Relaxed structures from a DFT study of an O vacancy near the interface of amorphous Al2O3 on amorphous InGaZnO4

They can include metastable forms and reference structures, such as a clean host or a free molecule. Learned potentials proposed many of the starting structures, and made any amorphous part.

A periodic cell (Al52Ga20In20O157Zn20, charge +2), relaxed in r2SCAN:
269
Lattice="11 0 0 0 11 0 0 0 25.6374" pbc="T T T"
O 0.309 9.972 0.15
O 5.618 7.327 0.257
O 7.631 9.56 0.264
Ga 8.406 3.699 0.359
In 2.576 4.033 0.472
Zn 6.934 0.301 0.725
Zn 3.593 0.647 0.681
O 8.95 5.327 1.049
Ga 5.695 5.405 1.012
In 3.638 7.668 0.985
O 1.514 7.787 0.993
In 9.48 9.147 1.085
O 5.889 3.347 1.218
O 3.854 5.527 1.175
In 10.995 6.2 1.174
O 3.393 9.889 1.54
O 3.123 2.31 1.628
O 9.192 2.63 1.646
O 0.475 0.964 1.738
Zn 0.087 2.908 1.697
Zn 1.511 9.782 1.793
O 0.982 4.531 2.145
O 5.819 0.366 2.347
O 9.694 7.548 2.508
O 8.829 10.638 2.469
Ga 5.843 2.193 2.596
O 6.397 5.71 2.766
Zn 8.451 5.851 2.927
O 4.385 7.781 2.998
Ga 10.402 0.339 3.098
Ga 2.879 2.091 3.429
O 0.434 9.745 3.444
Zn 8.918 2.912 3.543
In 4.306 9.948 3.464
O 1.11 6.772 3.589
O 7.222 2.124 3.807
O 4.625 2.742 3.892
Zn 5.047 4.769 3.948
Ga 1.387 4.934 3.948
Ga 10.78 8.002 3.956
O 2.9 0.401 4.084
O 9.368 4.623 4.225
Zn 2.941 7.171 4.166
In 7.419 10.982 4.163
O 1.634 3.062 4.317
In 6.063 7.41 4.31
O 10.155 1.503 4.488
O 3.249 5.244 4.516
O 6.047 9.469 4.463
O 7.952 6.953 4.989
Zn 1.633 10.217 5.011
O 2.998 8.865 5.066
Ga 5.717 2.485 5.525
O 6.21 4.285 5.475
O 8.811 10.106 5.48
Zn 0.158 3.012 5.662
O 10.681 8.144 5.744
O 6.6 0.959 5.946
O 0.889 4.979 5.852
In 8.299 5.043 5.948
O 5.069 6.867 6.109
In 2.815 4.119 6.378
In 9.811 0.591 6.495
O 4.138 2.382 6.579
In 8.699 8.285 6.605
Zn 0.304 6.572 6.744
O 0.865 10.78 6.707
In 3.865 8.328 6.911
O 9.733 2.675 7.003
Zn 2.72 0.984 7.108
O 1.5 2.591 7.159
O 4.129 10.439 7.282
Zn 5.662 5.453 7.379
O 9.422 6.329 7.38
O 1.757 7.723 7.59
In 6.346 10.852 7.658
O 7.421 4.464 7.76
O 7.047 8.845 7.799
Ga 0.829 9.334 7.89
O 4.015 4.556 8.026
O 8.435 0.443 8.115
In 8.07 2.573 8.473
O 6.064 1.903 8.635
Ga 4.401 2.75 8.553
O 10.118 9.053 8.576
In 0.246 3.059 8.806
Zn 8.528 5.526 9.009
O 4.184 8.354 9.021
O 3.304 1.206 9.12
Ga 3.861 10.257 9.186
O 5.933 6.131 9.278
O 1.951 9.79 9.351
O 10.943 1.105 9.496
O 9.412 3.805 9.618
Zn 2.268 7.629 9.569
In 6.288 8.171 9.652
O 5.669 10.419 9.801
O 1.728 3.883 9.985
In 9.343 10.918 9.955
Ga 9.994 7.887 10.086
Zn 1.624 0.525 10.154
O 8.326 7.063 10.21
Ga 4.696 5.293 10.338
O 0.503 6.922 10.345
O 4.549 3.426 10.376
Zn 6.089 1.29 10.554
O 8.046 1.48 10.57
O 3.203 6.42 10.757
Ga 2.893 2.978 11.184
O 9.776 9.356 11.257
In 1.255 5.335 11.564
O 2.173 1.386 11.744
In 9.169 2.829 11.667
Zn 7.519 6.231 11.932
O 5.87 8.487 11.922
O 3.354 9.349 11.877
O 5.434 5.925 12.021
Ga 4.204 7.509 11.989
O 10.954 3.674 12.125
O 5.2 1.232 12.242
O 8.12 4.493 12.402
Zn 4.986 10.333 12.361
O 2.848 4.22 12.514
O 10.131 1.123 12.788
Ga 9.783 8.864 13.033
Ga 0.957 1.264 13.111
O 8.279 7.695 13.173
Zn 4.342 4.897 13.425
O 0.534 8.218 13.413
Ga 2.258 9.104 13.358
O 3.245 7.309 13.526
Ga 5.888 2.039 13.707
O 0.628 5.529 13.655
Ga 6.669 8.402 13.72
O 7.748 2.158 13.825
Al 10.987 3.937 13.868
O 5.852 3.841 14.033
O 6.251 10.164 14.025
O 1.463 10.722 13.98
Al 7.747 4.022 14.061
O 0.996 2.59 14.375
O 9.454 9.878 14.507
Al 0.661 6.914 14.637
In 9.278 1.002 14.762
O 9.481 3.824 14.833
O 7.446 5.516 15.065
O 5.712 7.572 15.187
O 3.033 9.171 15.159
Al 3.619 7.453 15.337
O 5.301 1.416 15.401
O 4.109 5.646 15.39
O 10.198 7.159 15.572
Al 6.189 10.899 15.623
Al 1.861 10.371 15.729
Al 5.809 5.604 15.842
O 1.952 6.703 15.779
O 3.035 3.342 15.944
Al 9.774 8.903 15.94
Al 8.659 6.397 16.034
Al 1.357 2.459 16.146
O 7.832 0.186 16.236
Al 2.481 5.009 16.176
O 8.175 8.155 16.322
O 2.197 0.938 16.363
O 10.486 1.78 16.425
O 0.348 9.599 16.449
Al 4.553 2.664 16.49
O 0.672 4.184 16.497
Al 9.819 3.484 16.674
O 5.505 9.736 16.733
O 5.717 4.016 16.821
Al 6.478 8.195 16.847
O 8.076 2.688 17.174
O 8.887 5.046 17.195
O 3.943 7.65 17.331
O 6.566 6.38 17.379
Al 7.281 4.175 17.604
O 2.607 10.075 17.721
Al 7.943 1.057 17.766
Al 4.147 9.336 17.772
O 4.232 1.804 18.005
O 2.566 5.194 17.952
Al 2.557 0.952 18.228
O 1.459 2.43 18.195
Al 0.875 9.488 18.163
Al 2.763 6.861 18.409
Al 1.07 4.235 18.47
O 10.197 3.365 18.567
O 6.822 8.565 18.631
O 6.517 0.58 18.705
O 1.335 7.855 18.679
O 10.137 9.005 18.749
Al 10.816 1.687 18.83
O 9.227 0.639 18.924
O 0.051 5.641 18.916
O 0.819 0.097 18.969
Al 7.182 6.865 19.039
Al 9.393 4.923 19.225
O 7.471 4.545 19.316
O 8.875 6.715 19.265
Al 10.6 7.316 19.258
O 4.631 9.613 19.443
Al 5.031 1.421 19.558
Al 6.359 10.027 19.619
Al 9.299 10.092 19.85
O 3.298 0.776 20.039
O 3.488 6.619 20.052
O 1.755 4.137 20.304
O 6.115 6.375 20.373
O 5.881 2.802 20.465
O 0.325 1.791 20.609
Al 6.284 4.563 20.698
Al 0.889 0.076 20.819
O 7.747 9.69 20.767
O 1.978 9.561 20.94
Al 3.721 10.216 20.936
O 5.735 0.321 21.025
O 9.697 4.676 20.983
Al 2.779 5.332 21.01
O 10.804 7.388 21.03
Al 4.771 7.072 21.2
O 10.293 10.328 21.249
Al 1.239 2.939 21.486
Al 6.687 1.762 21.725
O 4.283 4.613 21.682
Al 1.251 8.12 21.727
O 4.279 8.659 21.721
Al 10.976 5.699 21.794
O 1.766 6.377 22.039
O 8.27 2.482 22.198
O 7.12 4.853 22.303
O 2.651 2.387 22.482
Al 8.824 4.245 22.457
Al 7.574 9.773 22.536
O 1.014 0.305 22.62
O 0.513 4.032 22.644
Al 4.095 3.305 22.878
O 3.88 10.868 22.851
O 5.112 6.794 23.016
Al 10.545 10.27 23.038
O 7.282 0.421 23.105
O 5.527 2.219 23.077
O 9.793 5.901 23.148
Al 2.476 0.806 23.329
O 0.606 8.745 23.29
O 9.03 9.135 23.25
Al 4.356 8.411 23.454
Al 5.447 0.329 23.576
Al 6.494 5.854 23.631
O 5.965 9.361 23.718
Al 8.619 1.732 23.822
Al 9.355 7.441 23.828
O 7.614 7.153 24.128
O 9.982 0.632 24.22
O 9.322 3.563 24.197
Al 0.095 4.01 24.333
O 4.055 3.496 24.631
O 3.015 8.37 24.568
O 2.169 0.632 25.003
O 6.474 4.704 24.984
Al 1.132 8.47 24.983
Al 5.723 2.814 25.098
Al 6.734 8.355 25.08
O 7.497 2.125 25.198
O 1.012 5.24 25.18
O 5.265 0.899 25.255
O 10.278 7.675 25.313
O 0.601 2.666 25.361
Al 0.456 0.838 25.507

A periodic cell (Al52Ga20In20O157Zn20, charge +2), relaxed in r2SCAN:
269
Lattice="11 0 0 0 11 0 0 0 25.6374" pbc="T T T"
O 0.307 9.937 0.179
Ga 8.372 3.743 0.293
O 7.623 9.532 0.271
O 5.64 7.173 0.448
In 2.558 4.019 0.552
Zn 6.925 0.3 0.743
Zn 3.546 0.613 0.699
Ga 5.679 5.323 1.088
O 8.948 5.353 1.09
In 3.603 7.573 1.062
O 1.457 7.753 1.093
In 9.46 9.139 1.115
O 5.793 3.3 1.197
In 10.964 6.164 1.216
O 3.829 5.455 1.35
O 9.134 2.683 1.632
O 3.364 9.848 1.557
O 3.047 2.252 1.658
Zn 0.027 2.896 1.692
O 0.435 0.955 1.758
Zn 1.488 9.693 1.837
O 0.952 4.5 2.183
O 5.803 0.341 2.363
O 9.674 7.561 2.542
O 8.805 10.646 2.483
Ga 5.8 2.175 2.588
O 6.389 5.639 2.846
Zn 8.437 5.829 2.951
Ga 10.382 0.327 3.125
O 4.342 7.756 3.061
Ga 2.849 2.065 3.462
Zn 8.873 2.913 3.525
O 0.413 9.74 3.485
In 4.281 9.924 3.481
O 1.072 6.745 3.668
O 7.174 2.13 3.816
O 4.596 2.727 3.905
Zn 4.996 4.75 3.978
Ga 1.353 4.909 3.994
Ga 10.753 7.997 3.994
O 2.896 0.384 4.139
Zn 2.905 7.151 4.237
In 7.388 10.972 4.161
O 9.371 4.598 4.252
In 6.053 7.382 4.312
O 1.615 3.042 4.356
O 10.118 1.501 4.501
O 6.031 9.446 4.472
O 3.213 5.226 4.579
O 7.947 6.938 5
Zn 1.611 10.209 5.046
O 2.97 8.856 5.11
Ga 5.722 2.476 5.515
O 6.186 4.283 5.511
O 8.787 10.091 5.476
Zn 0.143 2.985 5.681
O 10.671 8.155 5.788
O 0.863 4.953 5.912
O 6.604 0.952 5.956
In 8.297 5.03 5.96
O 5.061 6.863 6.118
In 2.801 4.113 6.426
In 9.784 0.573 6.495
O 4.149 2.389 6.598
In 8.673 8.274 6.6
O 0.835 10.775 6.736
Zn 0.289 6.566 6.77
In 3.873 8.327 6.931
O 9.742 2.654 7.035
Zn 2.744 0.972 7.106
O 1.509 2.563 7.182
Zn 5.671 5.429 7.348
O 4.143 10.435 7.306
O 9.4 6.338 7.396
O 1.746 7.715 7.618
In 6.349 10.854 7.67
O 7.432 4.443 7.772
O 7.042 8.85 7.801
Ga 0.813 9.323 7.906
O 8.438 0.431 8.136
O 4.03 4.56 8.069
In 8.084 2.566 8.49
O 6.078 1.892 8.646
Ga 4.421 2.736 8.554
O 10.122 9.077 8.656
In 0.244 3.072 8.803
Zn 8.509 5.542 9.018
O 4.196 8.349 9.037
O 3.322 1.203 9.122
O 5.969 6.139 9.245
Ga 3.871 10.249 9.215
O 1.956 9.796 9.353
O 10.923 1.158 9.588
O 9.419 3.829 9.628
Zn 2.268 7.642 9.581
In 6.309 8.174 9.651
O 5.678 10.414 9.836
O 1.725 3.933 9.962
In 9.35 10.914 9.982
Zn 1.632 0.546 10.113
O 8.33 7.079 10.237
Ga 9.993 7.918 10.166
Ga 4.695 5.296 10.254
O 4.566 3.428 10.38
O 0.511 6.962 10.397
Zn 6.1 1.303 10.56
O 8.055 1.494 10.582
O 3.216 6.411 10.735
Ga 2.893 3.017 11.145
O 9.745 9.379 11.342
In 9.198 2.852 11.643
In 1.265 5.365 11.567
O 2.191 1.426 11.693
O 3.411 9.334 11.807
Zn 7.526 6.244 11.928
O 5.921 8.462 11.932
O 5.447 5.911 11.973
Ga 4.244 7.493 11.955
O 10.995 3.672 12.129
O 5.222 1.231 12.249
Zn 5.043 10.322 12.323
O 8.154 4.513 12.397
O 2.826 4.221 12.515
O 10.13 1.142 12.793
Ga 0.959 1.328 13.03
Ga 9.799 8.906 13.137
O 8.326 7.681 13.239
Ga 2.29 9.092 13.268
Zn 4.346 4.901 13.359
O 0.562 8.248 13.411
O 3.256 7.314 13.485
Ga 5.907 2.066 13.694
O 0.633 5.567 13.678
Ga 6.709 8.399 13.73
O 7.764 2.184 13.823
O 1.529 10.763 13.822
Al 0.033 3.959 13.862
O 5.864 3.881 14.024
Al 7.787 4.024 14.045
O 6.277 10.154 14.014
O 1.023 2.592 14.366
O 9.511 9.89 14.647
Al 0.68 6.968 14.652
In 9.297 1.012 14.758
O 9.527 3.849 14.812
O 7.484 5.497 15.066
O 3.099 9.215 15.077
O 5.702 7.533 15.162
Al 3.635 7.484 15.3
O 5.302 1.425 15.371
O 4.087 5.656 15.353
Al 1.933 10.452 15.52
O 10.26 7.224 15.649
Al 6.181 10.899 15.602
Al 5.798 5.569 15.735
O 1.977 6.747 15.786
O 3.055 3.362 15.947
Al 8.699 6.45 15.958
Al 1.411 2.454 16.123
O 7.813 0.275 16.189
Al 2.49 5.033 16.158
Al 9.823 8.943 16.164
O 2.324 0.936 16.305
O 8.131 8.148 16.255
O 0.545 9.646 16.307
O 10.552 1.821 16.446
Al 4.594 2.697 16.446
O 0.712 4.207 16.491
Al 9.855 3.552 16.63
O 5.504 9.732 16.708
O 5.732 4.026 16.751
Al 6.449 8.151 16.805
O 8.105 2.837 17.054
O 8.986 5.159 17.181
O 3.937 7.698 17.313
O 6.578 6.279 17.356
Al 7.305 4.35 17.483
Al 7.863 1.223 17.662
O 2.534 5.218 17.949
Al 4.237 9.341 17.873
O 2.714 10.172 17.886
O 4.34 1.899 18.005
Al 1.044 9.5 17.986
O 1.513 2.358 18.143
Al 2.773 1.026 18.162
O 10.027 8.963 18.173
Al 2.767 6.891 18.371
O 10.283 3.447 18.519
Al 1.055 4.247 18.458
O 6.521 0.59 18.605
O 1.299 7.877 18.6
O 6.675 8.473 18.572
O 9.213 0.895 18.731
Al 10.846 1.742 18.672
Al 7.098 6.83 19.031
O 0.465 10.879 18.976
O 0.054 5.691 19.086
Al 10.539 7.377 19.061
O 7.54 4.511 19.238
Al 9.385 4.928 19.234
O 8.819 6.746 19.331
Al 9.637 10.336 19.339
O 4.721 9.559 19.549
Al 5.12 1.425 19.577
Al 6.487 10.04 19.591
O 3.347 0.77 19.996
O 3.447 6.644 20.003
O 8.151 9.644 20.216
O 1.697 4.069 20.255
O 6.074 6.254 20.386
O 0.389 1.77 20.473
O 5.881 2.813 20.538
Al 6.474 4.492 20.664
Al 0.93 0.088 20.77
O 10.599 7.905 20.809
O 5.844 0.298 20.919
Al 2.614 5.381 20.864
O 1.994 9.608 20.884
O 9.615 4.524 20.993
Al 3.783 10.152 20.985
O 10.272 10.376 21.189
Al 4.695 6.809 21.337
Al 9.223 8.898 21.363
Al 1.26 2.869 21.475
O 1.457 6.423 21.744
Al 1.207 8.207 21.656
O 4.015 4.862 21.791
Al 10.902 5.501 21.771
Al 6.561 1.658 21.915
O 4.103 8.444 21.852
O 8.246 2.3 22.315
O 7.178 4.812 22.309
O 2.688 2.432 22.477
Al 8.777 4.013 22.497
O 1.023 0.413 22.558
O 0.489 3.967 22.639
O 3.928 10.903 22.763
Al 4.041 3.48 22.937
O 9.805 6.099 22.962
O 5.542 2.547 23.13
O 5.19 6.671 23.144
O 9.186 9.004 23.076
Al 10.629 10.327 23.084
O 7.013 0.349 23.229
Al 2.53 0.836 23.297
O 0.735 8.841 23.268
Al 4.242 8.148 23.583
Al 6.605 5.784 23.701
Al 5.406 10.921 23.797
Al 8.379 1.338 23.851
Al 9.307 7.425 23.909
O 9.939 0.54 24.244
O 9.322 3.786 24.229
O 7.607 7.147 24.253
O 5.453 9.221 24.283
Al 0.099 3.958 24.363
O 2.876 8.05 24.643
O 3.989 3.594 24.696
O 2.156 0.576 24.956
Al 5.679 2.773 25.033
Al 1.089 8.385 25.015
O 6.588 4.634 25.053
O 7.502 2.056 25.243
O 0.995 5.201 25.204
Al 6.636 8.293 25.209
O 5.175 0.92 25.258
O 10.312 7.662 25.314
O 0.563 2.601 25.363
Al 0.465 0.794 25.549

A periodic cell (Al52Ga20In20O157Zn20, charge +2), relaxed in r2SCAN:
269
Lattice="11 0 0 0 11 0 0 0 25.6374" pbc="T T T"
O 7.625 9.523 0.193
O 0.301 9.93 0.248
Ga 8.419 3.769 0.263
In 2.618 4.006 0.564
Zn 3.572 0.571 0.718
O 5.763 7.235 0.671
Zn 6.981 0.263 0.801
Ga 5.741 5.327 1.12
O 9.044 5.345 1.126
In 3.641 7.554 1.135
In 9.437 9.104 1.095
O 5.781 3.235 1.217
In 0.014 6.154 1.207
O 1.449 7.748 1.182
O 3.89 5.435 1.381
O 9.118 2.689 1.629
O 3.367 9.838 1.628
O 3.05 2.214 1.666
Zn 0.014 2.921 1.659
O 0.416 0.984 1.782
Zn 1.488 9.669 1.88
O 0.994 4.482 2.186
O 5.824 0.3 2.405
O 8.778 10.632 2.483
Ga 5.802 2.136 2.612
O 9.661 7.572 2.561
O 6.429 5.58 2.9
Zn 8.481 5.816 2.955
Ga 10.357 0.33 3.127
O 4.334 7.726 3.14
Ga 2.851 2.038 3.465
Zn 8.856 2.892 3.519
O 0.39 9.747 3.51
In 4.293 9.902 3.535
O 1.05 6.715 3.728
O 7.161 2.11 3.865
O 4.595 2.707 3.922
Zn 4.982 4.728 3.978
Ga 1.338 4.874 4.001
Ga 10.744 7.994 4.005
O 2.929 0.383 4.211
In 7.403 10.948 4.211
O 9.374 4.56 4.272
Zn 2.881 7.131 4.288
In 6.081 7.356 4.323
O 1.619 3.007 4.37
O 10.075 1.464 4.542
O 6.04 9.423 4.528
O 3.199 5.198 4.601
O 7.967 6.927 5.04
Zn 1.595 10.211 5.034
O 2.949 8.85 5.146
Ga 5.736 2.447 5.519
O 6.164 4.263 5.546
O 8.781 10.076 5.556
Zn 0.114 2.911 5.655
O 10.695 8.138 5.81
O 0.833 4.879 5.921
O 6.635 0.945 6.018
In 8.285 5.004 5.962
O 5.063 6.822 6.119
In 2.78 4.058 6.405
In 9.767 0.526 6.614
O 4.139 2.361 6.596
Zn 0.275 6.503 6.74
In 8.7 8.249 6.658
O 0.833 10.75 6.737
In 3.894 8.292 6.933
Zn 2.755 0.897 7.073
O 9.724 2.622 7.073
O 1.507 2.514 7.186
Zn 5.652 5.37 7.324
O 9.402 6.272 7.4
O 4.163 10.377 7.366
O 1.765 7.614 7.587
In 6.345 10.827 7.716
O 7.426 4.405 7.789
O 7.003 8.818 7.787
Ga 0.782 9.214 7.8
O 3.986 4.526 8.109
O 8.425 0.397 8.296
In 8.055 2.547 8.517
Ga 4.362 2.682 8.537
O 10.095 8.928 8.513
O 6.029 1.876 8.639
In 0.209 3.071 8.747
Zn 8.494 5.518 9.015
O 3.304 1.15 9.098
O 4.182 8.257 9.052
O 5.936 6.083 9.23
O 1.887 9.726 9.278
Ga 3.819 10.139 9.28
O 10.88 1.154 9.518
Zn 2.193 7.548 9.534
In 6.301 8.117 9.607
O 9.44 3.853 9.673
Zn 1.598 0.53 9.945
O 5.637 10.375 9.911
O 1.628 3.912 10.016
Ga 4.591 5.258 10.143
Ga 9.943 7.908 10.074
O 8.271 7.065 10.219
In 9.304 0.097 10.274
O 4.497 3.392 10.4
O 0.438 6.919 10.404
Zn 5.988 1.375 10.533
O 7.927 1.666 10.616
O 3.13 6.345 10.743
Ga 2.834 2.999 11.164
O 9.665 9.335 11.275
O 3.371 9.345 11.518
O 2.152 1.369 11.592
In 1.126 5.283 11.58
In 9.152 2.958 11.667
O 5.375 5.889 11.941
Zn 7.473 6.29 11.929
Ga 4.215 7.457 11.872
O 5.862 8.436 11.969
Zn 5.081 10.287 12.114
O 5.142 1.193 12.225
O 0.04 3.4 12.346
O 10.011 0.895 12.477
O 8.186 4.614 12.453
O 2.727 4.16 12.597
Ga 0.788 1.351 12.775
Ga 2.109 9.118 12.848
Ga 9.702 8.953 13.09
O 8.268 7.725 13.243
Zn 4.384 4.759 13.26
O 0.47 8.252 13.284
O 3.193 7.627 13.406
Ga 5.961 1.973 13.617
O 0.36 5.559 13.559
O 1.569 10.705 13.618
O 7.816 2.168 13.699
Ga 6.66 8.441 13.752
O 5.881 3.786 13.963
O 6.36 10.221 13.989
Al 0.035 3.892 14.114
Al 7.74 4.039 14.055
O 0.634 2.135 14.434
Al 0.553 6.966 14.528
O 9.541 9.953 14.622
In 9.39 1.08 14.674
O 9.392 3.731 14.892
O 7.443 5.554 15.042
O 4.064 5.661 15.181
Al 3.569 7.466 15.166
O 5.651 7.588 15.16
O 5.379 1.44 15.334
Al 1.834 10.507 15.332
O 3.163 9.318 15.365
O 1.927 6.728 15.568
O 10.21 7.281 15.611
Al 6.319 10.956 15.581
Al 5.764 5.707 15.73
O 3.047 3.314 15.797
O 0.697 4.177 15.887
Al 2.409 4.986 15.954
Al 8.636 6.525 15.966
Al 1.38 2.409 16.107
O 7.92 0.407 16.187
Al 9.813 9.007 16.175
O 2.296 0.881 16.298
Al 4.642 2.762 16.324
O 8.101 8.237 16.258
O 0.545 9.721 16.259
O 10.535 1.883 16.67
Al 9.762 3.585 16.699
O 5.704 4.143 16.698
O 5.574 9.803 16.677
Al 6.442 8.212 16.895
Al 3.905 9.419 16.96
O 8.964 5.237 17.205
O 3.909 7.662 17.157
O 8.048 2.941 17.286
O 6.575 6.373 17.346
Al 7.218 4.48 17.573
Al 7.904 1.26 17.727
O 2.31 5.228 17.747
O 4.435 1.979 17.889
Al 1.056 9.601 17.957
O 2.803 10.204 18.026
Al 2.869 1.098 18.127
O 1.598 2.48 18.08
Al 2.689 6.885 18.18
O 10.048 9.065 18.158
O 1.273 7.902 18.397
O 10.415 3.628 18.491
O 6.553 0.534 18.599
Al 10.884 1.807 18.608
O 6.667 8.495 18.637
Al 1.171 4.262 18.748
O 9.23 0.994 18.837
O 0.497 10.963 18.963
Al 7.152 6.832 19.13
Al 10.64 7.468 19.137
O 7.38 4.86 19.317
Al 9.371 5.023 19.317
O 8.92 6.853 19.366
Al 9.66 10.407 19.384
Al 5.258 1.569 19.488
O 0.137 5.742 19.466
Al 6.528 10.021 19.684
O 3.435 6.645 19.76
O 3.518 0.944 19.885
O 4.903 9.3 20.205
O 1.986 4.119 20.342
O 8.218 9.643 20.265
O 0.537 1.884 20.408
O 6.011 2.891 20.494
O 6.002 6.564 20.502
Al 4.608 7.645 20.636
Al 0.927 0.166 20.786
O 10.869 8.119 20.776
O 5.822 0.415 20.884
Al 6.127 4.7 20.862
O 2.153 9.827 20.906
O 9.591 4.45 20.987
Al 2.877 5.494 21
Al 3.879 10.558 20.976
O 10.292 10.5 21.205
Al 9.384 8.899 21.369
Al 1.383 2.912 21.52
Al 10.973 5.542 21.6
O 4.326 4.688 21.655
O 1.566 6.414 21.761
Al 1.633 8.266 21.781
Al 6.599 1.701 21.912
O 3.558 7.964 22.043
O 7.169 4.846 22.346
O 8.283 2.261 22.367
O 2.779 2.45 22.534
Al 8.745 3.989 22.464
O 1.037 0.544 22.567
O 0.536 4.016 22.594
O 9.871 6.288 22.719
O 3.962 10.943 22.769
Al 4.159 3.476 22.979
O 9.299 9.048 23.079
Al 10.708 10.352 23.095
O 7.006 0.286 23.187
O 5.639 2.552 23.168
O 0.898 8.945 23.309
Al 2.552 0.859 23.356
O 5.083 6.368 23.689
Al 4.178 7.815 23.679
Al 6.65 5.732 23.8
Al 5.436 10.799 23.809
Al 8.374 1.228 23.856
Al 9.36 7.437 23.854
O 9.353 3.946 24.192
O 5.42 9.061 24.151
O 9.965 0.512 24.274
Al 0.141 3.979 24.319
O 7.668 7.129 24.251
O 4.054 3.521 24.737
O 2.878 8.022 24.802
O 2.154 0.549 24.996
Al 5.73 2.681 25.079
Al 1.111 8.4 25.067
O 7.545 1.995 25.243
O 6.736 4.601 25.18
O 1.067 5.175 25.207
Al 6.627 8.238 25.181
O 5.208 0.82 25.263
O 0.531 2.595 25.332
O 10.364 7.638 25.277
Al 0.452 0.791 25.576
